Relaxed structures from a DFT study of these cases:
- an O vacancy with added 2 F near the interface of amorphous Al2O3 on amorphous InGaZn4O7
- an O vacancy near the interface of amorphous Al2O3 on amorphous InGaZn4O7

They can include metastable forms and reference structures, such as a clean host or a free molecule. Learned potentials proposed many of the starting structures, and made any amorphous part.

A periodic cell (Al52F2Ga11In11O154Zn44), relaxed in r2SCAN:
274
Lattice="11 0 0 0 11 0 0 0 25.5228" pbc="T T T"
O 2.191 0.328 0.053
Al 3.632 1.357 0.073
Zn 3.603 4.41 0.052
Zn 0.552 1.319 0.206
O 5.557 3.934 0.175
O 8.58 7.77 0.167
Al 10.694 4.589 0.345
Zn 2.281 6.961 0.359
Zn 10.535 7.931 0.435
Zn 5.101 8.64 0.375
Ga 6.661 0.512 0.51
O 7.028 9.746 0.584
In 7.572 5.826 0.652
O 3.221 8.845 0.795
Zn 8.637 2.304 1.423
O 6.021 7.206 1.424
O 3.003 5.607 1.451
O 3.983 1.876 1.727
O 10.432 1.548 1.841
O 6.895 1.363 2.125
O 7.783 3.98 2.063
O 10.863 4.474 2.138
O 0.875 7.616 2.094
In 7.76 8.456 2.116
In 5.731 3.196 2.272
Zn 4.479 6.523 2.383
Zn 1.356 5.713 2.575
O 8.695 6.599 2.561
Zn 2.376 8.891 2.631
Zn 10.735 10.893 2.814
O 9.55 9.363 2.96
Ga 3.063 0.943 3.058
O 1.685 10.668 3.064
Zn 0.342 2.778 3.16
O 4.891 4.874 3.313
Zn 10.488 7.676 3.532
In 8.956 4.817 3.638
O 3.806 7.901 3.627
O 6.958 9.573 3.658
Zn 6.324 0.609 3.847
O 2.166 2.42 3.807
O 4.416 10.972 3.828
O 5.502 2.503 4.383
O 1.96 5.447 4.441
Zn 5.275 8.942 4.453
In 3.446 3.834 4.635
Ga 8.656 10.003 4.607
O 10.21 3.354 4.706
O 10.297 0.151 4.807
Zn 5.751 5.746 4.829
O 0.932 8.359 4.856
O 9.964 6.29 5.034
Zn 2.615 7.285 5.073
Zn 1.042 10.303 5.22
O 7.572 5.003 5.274
O 7.675 0.422 5.363
O 6.362 7.375 5.574
Zn 4.32 0.52 5.702
In 0.391 4.809 5.744
O 8.931 8.622 5.797
Zn 9.44 1.555 5.917
Ga 8.136 6.847 5.918
O 4.649 4.651 6.075
O 2.467 0.233 6.188
In 6.464 3.226 6.17
O 5.067 9.748 6.217
In 10.759 7.943 6.607
O 1.839 3.551 6.666
O 3.284 7.705 6.825
Zn 6.663 10.769 6.92
Zn 1.514 1.631 6.986
O 5.414 1.443 7.054
O 8.211 2.453 7.139
Zn 5.39 8.142 7.257
O 0.584 6.151 7.418
Zn 2.852 9.575 7.406
O 0.797 9.498 7.452
O 10.724 1.46 7.604
O 8.736 6.864 7.737
Zn 4.681 5.108 7.945
O 6.243 4.02 8.195
Zn 2.354 6.773 8.198
O 6.779 9.55 8.417
Zn 9.706 2.843 8.531
Ga 1.963 3.789 8.524
O 5.577 6.734 8.543
Zn 4.221 1.158 8.566
Zn 0.087 10.822 8.659
Zn 6.976 2.324 8.769
Zn 7.288 5.609 8.84
Zn 10.221 5.697 8.898
O 3.846 10.274 8.942
O 2.578 2.106 8.967
O 3.112 5.093 9.095
In 8.374 8.463 9.223
O 8.778 4.442 9.317
O 0.378 4.002 9.391
O 9.538 10.127 9.68
O 2.322 7.729 9.812
O 5.682 1.353 9.918
Zn 5.678 10.18 10.043
O 8.545 2.015 10.068
O 10.352 7.139 10.194
O 1.152 10.948 10.308
O 7.511 7.008 10.438
Zn 5.525 7.269 10.399
In 2.83 9.579 10.717
Ga 8.529 0.326 10.77
In 2.151 1.661 11.05
Ga 0.997 7.28 10.965
Ga 8.42 3.664 11.062
Zn 3.481 5.108 11.079
O 6.598 3.841 11.314
O 4.75 8.812 11.257
O 7.187 10.247 11.278
Ga 5.42 2.399 11.387
Zn 0.381 4.335 11.361
Zn 10.757 9.997 11.474
O 3.745 3.211 11.625
O 9.603 4.896 11.831
Zn 8.959 6.865 11.78
O 3.492 0.272 11.852
O 1.682 5.753 11.915
O 4.886 6.118 11.919
O 1.149 8.764 12.032
O 0.68 2.612 12.15
O 9.65 0.4 12.216
O 9.36 8.607 12.611
Zn 6.379 5.232 12.712
O 8.477 2.767 12.998
Zn 4.762 7.841 12.996
Zn 7.736 9.611 13.038
O 5.658 1.535 13.08
Ga 10.165 1.918 13.167
Al 4.125 0.487 13.469
O 7.946 6.08 13.526
Al 1.985 6.083 13.716
Zn 10.932 8.534 13.719
Zn 4.158 3.386 13.786
Zn 9.319 4.777 13.816
O 3.032 7.5 13.817
Ga 7.028 2.368 14.119
O 6.37 8.262 14.128
O 3.216 1.738 14.207
Zn 1.499 2.593 14.275
O 6.057 4.032 14.288
O 2.622 4.545 14.343
O 0.42 6.696 14.312
O 0.204 1.094 14.371
O 10.668 3.668 14.442
O 4.152 9.95 14.443
O 7.056 10.633 14.563
Al 7.613 7.197 14.864
O 1.145 9.575 14.853
Al 2.736 8.814 14.963
Al 5.755 9.629 15.333
O 9.164 7.784 15.52
Al 0.234 10.907 15.607
O 7.755 1.861 15.728
Al 10.686 6.793 15.949
O 9.569 10.38 15.926
Al 7.975 0.114 15.984
Al 5.839 4.721 16.041
O 4.274 5.653 16.023
O 4.595 3.166 16.18
Al 10.852 3.957 16.181
Al 3.087 4.235 16.192
O 6.846 6.343 16.194
O 1.579 3.138 16.269
O 9.631 5.379 16.258
F 0.957 5.533 16.487
O 2.673 8.033 16.526
F 5.135 8.378 16.462
O 5.45 0.042 16.66
O 7.364 9.108 16.891
O 7.254 4.058 17.013
Al 9.287 8.94 16.973
O 0.77 0.481 17.105
Al 4.85 1.709 17.148
O 10.963 8.081 17.201
O 9.926 2.938 17.263
Al 8.341 5.349 17.471
Al 3.537 6.524 17.457
Al 1.561 1.905 17.551
Al 7.942 2.422 17.559
Al 6.411 7.57 17.702
O 7.809 0.405 17.791
O 3.263 1.426 17.907
O 3.026 4.756 17.903
Al 1.602 8.479 17.939
Al 6.307 10.37 18.13
O 6.109 2.3 18.269
O 5.054 6.575 18.426
O 7.734 6.654 18.519
O 2.43 7.148 18.703
O 9.386 9.573 18.7
O 2.204 9.95 18.773
O 1.115 2.933 18.927
O 9.185 4.691 19.024
O 5.936 8.862 18.992
Al 10.204 3.19 19.094
Al 3.348 0.22 19.203
O 8.818 2.054 19.215
Al 9.014 0.284 19.293
O 5.117 0.145 19.397
Al 2.469 4.147 19.433
Al 5.727 3.142 19.738
O 0.691 8.428 20.033
Al 9.954 8.579 20.009
O 3.92 3.165 20.088
O 6.469 4.732 20.058
O 1.174 5.274 20.105
Al 8.19 5.69 20.103
Al 5.218 5.98 20.076
O 10.707 0.31 20.28
Al 2.093 6.92 20.385
O 9.275 7.085 20.437
Al 1.188 10.138 20.385
Al 5.034 8.699 20.541
O 7.747 10.883 20.555
O 2.475 0.382 20.744
O 3.612 5.645 20.695
Al 6.1 0.42 20.954
O 10.56 3.097 20.96
O 3.303 8.38 20.994
O 5.873 2.145 21.187
O 5.869 7.228 21.173
Al 0.622 4.378 21.474
O 9.547 9.241 21.641
Al 10.752 1.491 21.666
O 5.315 9.996 21.686
Al 4.198 2.688 21.847
O 8.423 5.578 22.003
O 2.239 3.753 22.095
O 1.836 6.661 22.169
Al 9.038 7.332 22.172
Al 8.417 10.523 22.218
O 0.995 10.028 22.331
Al 2.363 0.312 22.539
O 9.246 1.169 22.524
Al 3.326 5.374 22.546
O 3.95 1.169 22.753
O 4.721 4.118 22.838
Al 2.972 8.115 22.764
O 1.084 1.608 22.93
O 6.834 0.376 22.977
O 10.825 4.834 23.001
O 7.649 7.975 22.999
Al 5.987 7.269 23.068
O 4.223 6.885 23.183
Al 8.977 4.614 23.33
O 10.442 7.517 23.272
O 7.572 3.417 23.393
Al 10.626 9.336 23.352
Al 5.068 10.584 23.402
Al 7.909 1.7 23.547
O 3.266 9.875 23.517
Al 0.821 6.382 23.679
Al 1.673 3.265 23.807
O 8.971 9.985 23.891
Al 6.062 4.252 23.992
O 2.307 5.116 24.121
O 5.777 8.903 24.105
O 6.554 5.918 24.191
O 1.94 7.891 24.247
Al 7.722 8.912 24.554
O 3.049 2.747 24.788
Al 2.129 9.591 25.035
O 5.06 0.437 25.09
O 0.411 3.157 25.121
O 9.088 4.75 25.121
O 0.302 9.58 25.078
O 8.02 1.501 25.274
O 0.351 6.163 25.444

A periodic cell (Al52F2Ga11In11O154Zn44), relaxed in r2SCAN:
274
Lattice="11 0 0 0 11 0 0 0 25.5228" pbc="T T T"
O 2.164 0.312 0.013
Zn 3.552 4.385 0.045
Al 3.605 1.346 0.056
Zn 0.539 1.321 0.199
O 5.501 3.876 0.178
O 8.55 7.755 0.177
Al 10.666 4.574 0.353
Zn 2.243 6.953 0.366
Zn 10.507 7.904 0.429
Zn 5.076 8.633 0.385
Ga 6.632 0.497 0.514
O 6.991 9.726 0.583
In 7.551 5.818 0.666
O 3.193 8.83 0.788
Zn 8.613 2.297 1.423
O 2.985 5.594 1.443
O 6.004 7.199 1.437
O 3.949 1.865 1.714
O 10.419 1.55 1.841
O 6.869 1.36 2.123
O 7.756 3.977 2.068
O 10.843 4.468 2.146
O 0.864 7.599 2.09
In 7.744 8.454 2.125
In 5.697 3.188 2.275
Zn 4.456 6.513 2.383
Zn 1.345 5.699 2.579
O 8.688 6.599 2.57
Zn 2.356 8.889 2.627
Zn 10.726 10.893 2.811
O 9.54 9.364 2.964
Ga 3.052 0.943 3.063
O 1.677 10.67 3.057
Zn 0.335 2.77 3.166
O 4.873 4.872 3.325
Zn 10.479 7.676 3.524
In 8.947 4.812 3.636
O 3.801 7.908 3.618
O 6.956 9.581 3.666
O 2.161 2.425 3.814
O 4.412 10.975 3.827
Zn 6.323 0.612 3.852
O 5.486 2.503 4.394
O 1.955 5.457 4.442
Zn 5.26 8.959 4.449
Ga 8.657 10.013 4.613
O 10.208 3.361 4.711
In 3.435 3.838 4.665
O 10.299 0.16 4.808
Zn 5.748 5.753 4.828
O 0.934 8.371 4.838
O 9.957 6.302 5.039
Zn 2.613 7.295 5.065
Zn 1.047 10.32 5.222
O 7.57 5.007 5.273
O 7.683 0.442 5.361
O 6.367 7.38 5.574
Zn 4.337 0.55 5.698
In 0.386 4.821 5.744
O 8.93 8.639 5.814
Zn 9.455 1.575 5.921
Ga 8.141 6.854 5.918
O 4.658 4.661 6.09
O 2.482 0.257 6.175
In 6.474 3.239 6.178
O 5.081 9.768 6.217
In 10.772 7.96 6.592
O 1.856 3.58 6.651
O 3.301 7.729 6.808
Zn 6.675 10.794 6.924
Zn 1.543 1.653 7.001
O 5.438 1.464 7.051
O 8.233 2.482 7.147
Zn 5.402 8.159 7.252
O 0.599 6.172 7.412
O 0.815 9.517 7.43
Zn 2.884 9.606 7.389
O 10.744 1.492 7.601
O 8.745 6.87 7.738
Zn 4.71 5.135 7.957
O 6.271 4.048 8.206
Zn 2.379 6.791 8.179
O 6.8 9.597 8.433
Zn 9.729 2.874 8.549
Ga 1.994 3.835 8.508
Zn 4.271 1.192 8.575
O 5.609 6.764 8.55
Zn 0.096 10.841 8.634
Zn 7.023 2.365 8.792
O 2.61 2.14 8.914
Zn 7.314 5.626 8.87
Zn 10.234 5.726 8.896
O 3.888 10.309 8.922
O 3.14 5.127 9.108
In 8.4 8.494 9.187
O 0.407 4.033 9.377
O 8.807 4.474 9.368
O 9.561 10.15 9.683
O 2.367 7.756 9.787
O 5.716 1.412 9.941
O 8.584 2.055 10.078
Zn 5.728 10.231 10.069
O 10.386 7.175 10.186
O 1.199 10.969 10.261
O 7.543 7.072 10.447
Zn 5.553 7.297 10.404
In 2.872 9.614 10.684
Ga 8.583 0.374 10.793
Ga 1.043 7.297 10.933
In 2.188 1.7 10.983
Ga 8.444 3.696 11.132
Zn 3.528 5.138 11.117
O 4.78 8.851 11.244
O 6.62 3.939 11.337
Zn 0.383 4.381 11.338
O 7.223 10.328 11.325
Ga 5.454 2.487 11.398
Zn 10.82 10.013 11.435
O 3.76 3.243 11.605
O 3.521 0.326 11.813
Zn 8.983 6.944 11.778
O 9.626 4.966 11.879
O 1.701 5.791 11.93
O 4.942 6.159 11.953
O 1.208 8.78 11.998
O 0.735 2.648 12.097
O 9.764 0.422 12.191
O 9.448 8.643 12.669
Zn 6.493 5.333 12.766
O 8.438 2.654 12.886
Zn 4.789 7.882 12.985
Zn 7.814 9.644 13.039
O 5.666 1.627 13.116
Ga 10.185 1.986 13.122
Al 4.142 0.573 13.42
O 8.018 6.241 13.62
Al 1.983 6.115 13.739
Zn 0.078 8.563 13.695
Zn 4.246 3.402 13.91
Zn 9.688 5.271 13.889
O 3.037 7.524 13.856
Ga 7.087 2.455 14.122
Zn 1.548 2.688 14.124
O 6.39 8.379 14.086
O 3.215 1.768 14.221
O 10.603 3.634 14.261
O 6.129 4.112 14.322
O 2.627 4.559 14.315
O 0.333 6.668 14.307
O 4.257 10.014 14.328
O 0.207 1.216 14.398
O 7.233 10.701 14.607
O 1.325 9.704 14.691
Al 2.887 8.926 14.914
Al 7.59 7.342 14.964
Al 5.822 9.8 15.253
Al 0.387 10.96 15.532
O 7.785 1.96 15.781
O 9.132 7.817 15.806
O 9.701 10.454 15.945
Al 8.136 0.248 15.996
Al 10.723 3.678 16.004
O 4.25 5.702 16.044
O 4.577 3.255 16.142
Al 5.89 4.836 16.063
Al 3.032 4.329 16.191
O 9.904 5.264 16.159
O 6.713 6.468 16.183
Al 10.886 6.798 16.172
O 1.488 3.264 16.256
F 1.53 6.04 16.384
O 5.327 0.183 16.551
O 3.22 8.392 16.553
O 6.421 8.942 16.701
O 0.437 8.46 16.847
O 0.935 0.525 17.027
O 7.41 4.27 16.998
Al 9.76 9.014 16.985
Al 4.839 1.801 17.108
O 9.877 2.85 17.245
Al 1.596 1.996 17.534
Al 7.955 2.64 17.538
Al 3.514 6.479 17.494
Al 8.675 5.474 17.57
O 7.731 0.045 17.733
Al 6.386 7.474 17.794
Al 1.95 8.705 17.767
O 3.279 1.557 17.934
F 10.12 6.776 17.919
O 3.042 4.717 17.957
Al 6.083 10.273 17.98
O 6.159 2.388 18.193
O 5.005 6.552 18.468
O 7.665 6.561 18.601
O 2.392 7.247 18.623
O 9.473 9.461 18.672
O 2.23 10.048 18.841
O 1.09 2.923 18.945
O 8.763 1.933 19.102
Al 10.199 3.072 19.112
O 9.17 4.567 19.094
O 5.913 8.839 19.062
Al 8.926 0.167 19.24
O 5.09 0.179 19.323
Al 3.323 0.37 19.259
Al 2.492 4.171 19.523
Al 5.727 3.088 19.734
Al 9.971 8.453 20.024
O 3.926 3.082 20.121
O 6.431 4.67 20.103
O 1.118 5.298 20.074
Al 5.189 5.925 20.107
Al 8.141 5.601 20.152
O 0.698 8.412 20.156
O 10.665 0.279 20.26
Al 1.975 6.983 20.329
Al 1.157 10.146 20.412
O 9.276 6.976 20.486
O 3.559 5.565 20.643
Al 5.003 8.643 20.572
O 7.74 10.809 20.554
O 2.43 0.427 20.796
Al 6.093 0.343 20.868
O 10.513 3.04 20.957
O 3.278 8.335 20.988
O 5.902 2.065 21.167
O 5.83 7.169 21.203
Al 0.54 4.38 21.433
O 9.504 9.174 21.627
Al 10.73 1.437 21.675
O 5.269 9.988 21.659
Al 4.257 2.619 21.862
O 2.156 3.767 22.049
O 8.338 5.53 22.045
O 1.806 6.636 22.145
Al 8.998 7.287 22.199
Al 8.399 10.474 22.216
O 0.934 10.066 22.358
O 9.219 1.124 22.525
Al 3.261 5.331 22.512
Al 2.332 0.312 22.583
O 3.946 1.14 22.786
O 4.692 4.075 22.83
Al 2.947 8.065 22.756
O 1.051 1.611 22.949
O 6.823 0.307 23.003
O 10.765 4.813 22.982
O 7.609 7.929 23.022
Al 5.949 7.217 23.095
O 4.185 6.823 23.171
O 10.412 7.487 23.286
O 7.532 3.365 23.417
Al 8.935 4.568 23.352
Al 10.6 9.303 23.363
Al 5.051 10.561 23.392
O 3.236 9.842 23.5
Al 7.885 1.645 23.557
Al 0.795 6.352 23.668
Al 1.625 3.259 23.779
O 8.952 9.941 23.889
Al 6.022 4.21 24.01
O 2.26 5.086 24.1
O 5.731 8.867 24.101
O 6.505 5.876 24.227
O 1.915 7.861 24.236
Al 7.687 8.889 24.558
O 3 2.729 24.769
Al 2.104 9.566 25.021
O 5.034 0.411 25.095
O 0.374 3.152 25.115
O 9.056 4.726 25.137
O 0.28 9.543 25.086
O 8.015 1.46 25.285
O 0.326 6.142 25.44

A periodic cell (Al52F2Ga11In11O154Zn44, charge +1, net moment 1 μB), relaxed in r2SCAN:
274
Lattice="11 0 0 0 11 0 0 0 25.5228" pbc="T T T"
O 2.204 0.338 -0.002
Al 3.647 1.368 0.053
Zn 3.598 4.409 0.063
Zn 0.577 1.342 0.208
O 5.555 3.933 0.175
O 8.595 7.767 0.175
Al 10.705 4.598 0.356
Zn 2.272 6.979 0.38
Zn 5.114 8.644 0.401
Ga 6.668 0.511 0.527
Zn 10.545 7.924 0.455
O 7.047 9.747 0.591
In 7.585 5.828 0.674
O 3.228 8.847 0.797
Zn 8.642 2.315 1.418
O 3.01 5.611 1.448
O 6.034 7.209 1.436
O 3.979 1.891 1.709
O 10.442 1.56 1.83
O 6.903 1.373 2.132
O 7.786 3.988 2.065
O 10.87 4.482 2.146
O 0.89 7.616 2.093
In 7.771 8.458 2.131
In 5.733 3.203 2.277
Zn 4.484 6.526 2.387
Zn 1.369 5.711 2.585
O 8.711 6.602 2.565
Zn 2.382 8.902 2.641
Zn 10.732 10.903 2.804
Ga 3.07 0.957 3.047
O 9.561 9.364 2.968
O 1.689 10.684 3.043
Zn 0.348 2.783 3.165
O 4.896 4.881 3.318
Zn 10.501 7.68 3.532
In 8.963 4.821 3.644
O 3.814 7.909 3.625
O 6.969 9.581 3.665
O 2.174 2.429 3.803
O 4.422 10.981 3.813
Zn 6.334 0.616 3.852
O 5.498 2.508 4.384
O 1.968 5.458 4.447
Zn 5.28 8.954 4.453
In 3.45 3.841 4.642
Ga 8.667 10.01 4.617
O 10.217 3.363 4.709
O 10.303 0.164 4.801
Zn 5.755 5.762 4.831
O 0.951 8.376 4.845
O 9.974 6.306 5.04
Zn 2.629 7.29 5.075
Zn 1.055 10.323 5.192
O 7.577 5.018 5.273
O 7.682 0.43 5.367
O 6.367 7.389 5.58
Zn 4.323 0.542 5.684
In 0.396 4.82 5.747
O 8.94 8.636 5.819
Zn 9.443 1.57 5.911
Ga 8.143 6.857 5.921
O 4.654 4.665 6.078
O 2.469 0.249 6.176
In 6.465 3.243 6.168
O 5.052 9.76 6.216
In 10.782 7.955 6.595
O 1.845 3.56 6.659
O 3.284 7.712 6.831
Zn 6.653 10.784 6.913
O 5.416 1.457 7.042
Zn 1.51 1.641 6.982
O 8.216 2.474 7.131
Zn 5.384 8.15 7.254
O 0.587 6.159 7.428
Zn 2.872 9.596 7.379
O 0.816 9.494 7.467
O 10.722 1.468 7.602
O 8.729 6.859 7.742
Zn 4.682 5.122 7.947
O 6.244 4.031 8.197
Zn 2.355 6.795 8.211
O 6.768 9.576 8.417
Zn 9.703 2.853 8.531
Ga 1.975 3.808 8.512
Zn 4.228 1.176 8.552
O 5.566 6.75 8.552
Zn 0.067 10.823 8.639
Zn 6.99 2.334 8.76
Zn 7.285 5.609 8.851
Zn 10.219 5.705 8.897
O 3.864 10.286 8.932
O 2.583 2.119 8.95
O 3.115 5.108 9.106
In 8.366 8.478 9.172
O 8.785 4.449 9.336
O 0.392 3.998 9.391
O 9.532 10.124 9.694
O 2.343 7.722 9.847
O 5.676 1.392 9.909
Zn 5.678 10.207 10.041
O 8.551 2.016 10.058
O 10.369 7.142 10.205
O 1.164 10.951 10.281
O 7.493 7.041 10.413
Zn 5.506 7.288 10.402
In 2.838 9.599 10.685
Ga 8.54 0.343 10.797
In 2.141 1.684 11.013
Ga 1.009 7.274 10.985
Ga 8.42 3.655 11.086
Zn 3.482 5.128 11.094
O 6.594 3.903 11.296
Zn 0.399 4.337 11.334
O 4.738 8.826 11.282
O 7.153 10.323 11.303
Ga 5.421 2.463 11.356
Zn 10.785 10.005 11.434
O 3.733 3.233 11.632
Zn 8.932 6.885 11.718
O 3.477 0.303 11.825
O 9.624 4.909 11.816
O 1.687 5.759 11.96
O 4.887 6.132 11.954
O 1.129 8.76 12.063
O 9.717 0.399 12.202
O 0.708 2.63 12.191
O 9.261 8.6 12.62
Zn 6.425 5.266 12.721
O 8.422 2.668 12.88
Zn 4.717 7.823 13.008
Zn 7.634 9.596 13.025
O 5.64 1.611 13.067
Ga 10.13 1.945 13.16
Al 4.153 0.548 13.413
O 7.981 6.114 13.55
Zn 10.822 8.483 13.67
Zn 4.181 3.374 13.805
Zn 9.636 5.146 13.769
Al 1.941 6.067 13.78
O 2.967 7.505 13.924
Ga 7.044 2.426 14.089
O 6.321 8.248 14.144
O 3.202 1.723 14.233
Zn 1.503 2.595 14.203
O 0.243 6.577 14.223
O 6.064 4.073 14.301
O 2.597 4.506 14.342
O 4.158 9.994 14.337
O 0.142 1.157 14.439
O 10.506 3.624 14.413
O 6.995 10.611 14.57
Al 2.708 9.009 14.782
O 1.027 9.578 14.751
Al 7.588 7.207 14.886
Al 5.698 9.602 15.346
O 9.17 7.644 15.629
Al 0.157 10.906 15.608
O 7.706 1.858 15.71
O 9.508 10.334 15.917
Al 7.926 0.114 15.962
Al 10.849 6.802 16.021
Al 10.697 3.685 16.141
Al 5.862 4.737 16.051
O 4.237 5.634 16.102
O 4.56 3.176 16.151
Al 3.018 4.242 16.176
O 6.751 6.377 16.178
O 1.46 3.187 16.297
F 1.537 6.099 16.257
F 4.922 8.393 16.444
O 10.022 5.316 16.54
O 2.441 8.871 16.501
O 5.403 0.035 16.66
O 7.283 9.046 16.864
O 7.354 4.099 16.992
Al 9.25 8.897 16.984
O 0.757 0.458 17.09
Al 4.828 1.717 17.113
O 10.989 8.147 17.218
O 9.8 2.777 17.299
Al 1.554 1.874 17.552
Al 7.905 2.391 17.561
Al 8.53 5.279 17.561
Al 3.627 6.243 17.653
Al 6.441 7.502 17.708
O 7.768 0.376 17.782
O 3.26 1.466 17.923
O 3.009 4.604 17.97
Al 1.533 8.64 18.085
Al 6.254 10.341 18.119
O 6.091 2.341 18.225
O 5.151 6.447 18.491
O 7.823 6.616 18.497
O 2.525 7.247 18.57
O 9.341 9.549 18.702
O 2.22 10.068 18.892
O 1.071 2.85 18.952
O 5.898 8.816 18.969
O 9.239 4.63 19.11
Al 10.171 3.089 19.161
Al 3.373 0.32 19.286
Al 8.971 0.257 19.312
O 8.732 2.022 19.286
O 5.142 0.155 19.417
Al 2.45 4.011 19.51
Al 5.77 3.104 19.753
O 0.715 8.48 19.922
Al 9.964 8.574 20.005
O 3.952 3.103 20.132
O 6.532 4.682 20.109
O 1.216 5.274 20.053
Al 8.236 5.662 20.15
Al 5.296 5.929 20.166
O 10.692 0.331 20.291
Al 2.186 6.892 20.325
Al 1.192 10.211 20.434
O 9.338 7.058 20.451
Al 5.047 8.676 20.542
O 7.747 10.814 20.578
O 3.647 5.634 20.673
O 2.478 0.478 20.817
Al 6.126 0.382 20.994
O 10.567 3.105 20.993
O 3.317 8.343 20.96
O 5.926 2.115 21.204
O 5.916 7.224 21.19
Al 0.603 4.439 21.46
O 9.583 9.228 21.638
Al 10.757 1.5 21.703
O 5.304 9.968 21.695
Al 4.274 2.649 21.884
O 8.426 5.592 22.025
O 2.213 3.782 22.055
O 1.839 6.657 22.123
Al 9.062 7.341 22.185
Al 8.44 10.498 22.237
O 1.006 10.039 22.333
O 9.243 1.159 22.53
Al 3.326 5.362 22.538
Al 2.38 0.334 22.599
Al 2.981 8.101 22.747
O 3.993 1.157 22.802
O 4.738 4.117 22.828
O 6.843 0.348 22.979
O 1.088 1.62 22.962
O 10.819 4.859 22.998
O 7.668 7.996 23.001
Al 6.006 7.275 23.092
O 4.238 6.874 23.153
O 10.463 7.521 23.279
O 7.576 3.418 23.398
Al 8.979 4.62 23.351
Al 10.653 9.33 23.377
Al 5.081 10.556 23.425
Al 7.905 1.695 23.549
O 3.277 9.858 23.507
Al 0.842 6.385 23.677
Al 1.674 3.284 23.793
O 9.002 9.978 23.901
Al 6.071 4.258 24.007
O 2.312 5.118 24.098
O 5.786 8.888 24.123
O 6.57 5.922 24.199
O 1.961 7.876 24.231
Al 7.745 8.913 24.573
O 3.062 2.76 24.761
Al 2.149 9.583 25.034
O 5.07 0.415 25.108
O 0.427 3.179 25.12
O 9.097 4.751 25.136
O 0.329 9.562 25.088
O 8.018 1.5 25.273
O 0.368 6.166 25.442
